Relaxed point defects in Mo3Zn2N (P4132)

Each is one defect in a periodic cell, named by the atoms that it adds and removes. Nearby atoms may have rearranged, and its site needn't be the most stable one. Unless it was free, the lattice is the bulk crystal's, which may come from another functional.

One interstitial N atom (Mo48N17Zn32), relaxed in r2SCAN with the lattice free:
97
Lattice="-6.7842 -6.792 -6.792 -6.792 -6.7842 6.792 -6.792 6.792 -6.7842" pbc="T T T"
Zn -12.34 -1.226 -11.408
Zn -14.051 -2.905 -10.668
Zn -10.65 -0.475 -9.724
Mo -11.59 -3.083 -9.298
Zn -15.743 -2.168 -8.995
Mo -13.274 -0.845 -8.794
Mo -13.863 -4.235 -8.183
Zn -11.398 1.175 -8.001
N -12.745 -2.509 -7.614
Mo -8.775 0.278 -7.624
Zn -16.46 -3.903 -7.303
Zn -9.705 -3.894 -7.287
Zn -9.685 2.906 -7.266
Mo -10.984 -1.422 -7.093
Mo -7.79 -2.02 -6.597
Mo -14.475 -1.981 -6.514
Mo -7.639 4.785 -6.508
Zn -19.896 -6.368 -6.322
Zn -13.095 -6.312 -6.305
Zn -13.103 0.468 -6.321
Mo -12.161 -3.688 -5.968
N -16.149 -7.618 -5.909
N -9.376 -0.83 -5.898
Zn -14.768 -4.62 -5.569
Zn -7.988 -4.631 -5.593
Zn -8.008 2.179 -5.562
Mo -17.249 -5.888 -5.381
Mo -10.463 -5.94 -5.407
Mo -10.496 0.894 -5.381
Mo -9.889 -2.569 -4.794
Zn -12.355 -8.022 -4.626
Zn -12.353 -1.216 -4.631
Zn -5.766 -1.02 -4.421
Mo -14.969 -7.089 -4.245
Mo -8.18 -7.093 -4.244
N -11.034 -4.261 -4.245
N -4.262 -4.239 -4.189
Mo -8.243 -0.269 -4.228
N -4.289 2.589 -4.23
Zn -13.995 -2.922 -3.867
Zn -7.285 -2.916 -3.882
Mo -12.735 -5.391 -3.701
Mo -5.946 -5.37 -3.741
Mo -5.959 1.457 -3.67
Mo -16.096 -4.795 -3.09
Mo -9.304 -4.786 -3.123
Mo -9.344 2.01 -3.108
Zn -10.649 -7.259 -2.984
Zn -10.674 -0.476 -2.92
Zn -3.871 -0.482 -2.902
N -7.608 -5.926 -2.561
Mo -11.59 -9.906 -2.504
N -14.418 -5.963 -2.534
Mo -11.572 -3.107 -2.548
N -7.65 0.864 -2.537
Mo -4.766 -3.197 -2.397
Zn -15.762 -8.965 -2.225
Zn -15.74 -2.185 -2.191
Zn -8.966 -2.162 -2.179
Mo -13.238 -7.625 -1.979
Mo -13.278 -0.836 -1.999
Mo -6.517 -0.828 -1.944
Mo -13.881 -11.059 -1.411
Mo -13.856 -4.267 -1.395
Mo -7.064 -4.224 -1.412
Zn -11.386 -5.582 -1.239
Zn -11.41 1.197 -1.228
Zn -4.625 1.221 -1.221
Mo -8.776 -6.482 -0.883
N -12.734 -2.537 -0.87
Mo -2 0.278 -0.883
N -12.79 -9.308 -0.848
N -5.957 -2.498 -0.811
Mo -8.796 0.293 -0.843
Zn -9.692 -3.865 -0.502
Mo -10.9 -8.19 -0.408
Mo -11.01 -1.41 -0.296
Mo -4.217 -1.394 -0.298
Mo -7.681 -1.981 0.309
Zn -13.097 -6.286 0.476
Mo -12.173 -10.583 0.713
Mo -12.184 -3.682 0.822
Mo -5.365 -3.693 0.797
N -2.525 -0.844 0.847
N -9.339 -7.573 0.867
Zn -7.962 -4.601 1.211
N -11.495 -8.868 1.308
Mo -10.382 -5.781 1.371
Mo -9.779 -9.463 1.986
Mo -9.886 -2.587 1.97
Mo -3.099 -2.568 1.974
Mo -8.208 -7.125 2.551
N -4.278 -4.214 2.558
Zn -7.255 -2.921 2.917
Mo -5.942 -5.394 3.087
Mo -9.355 -4.796 3.669
N -7.653 -5.945 4.213
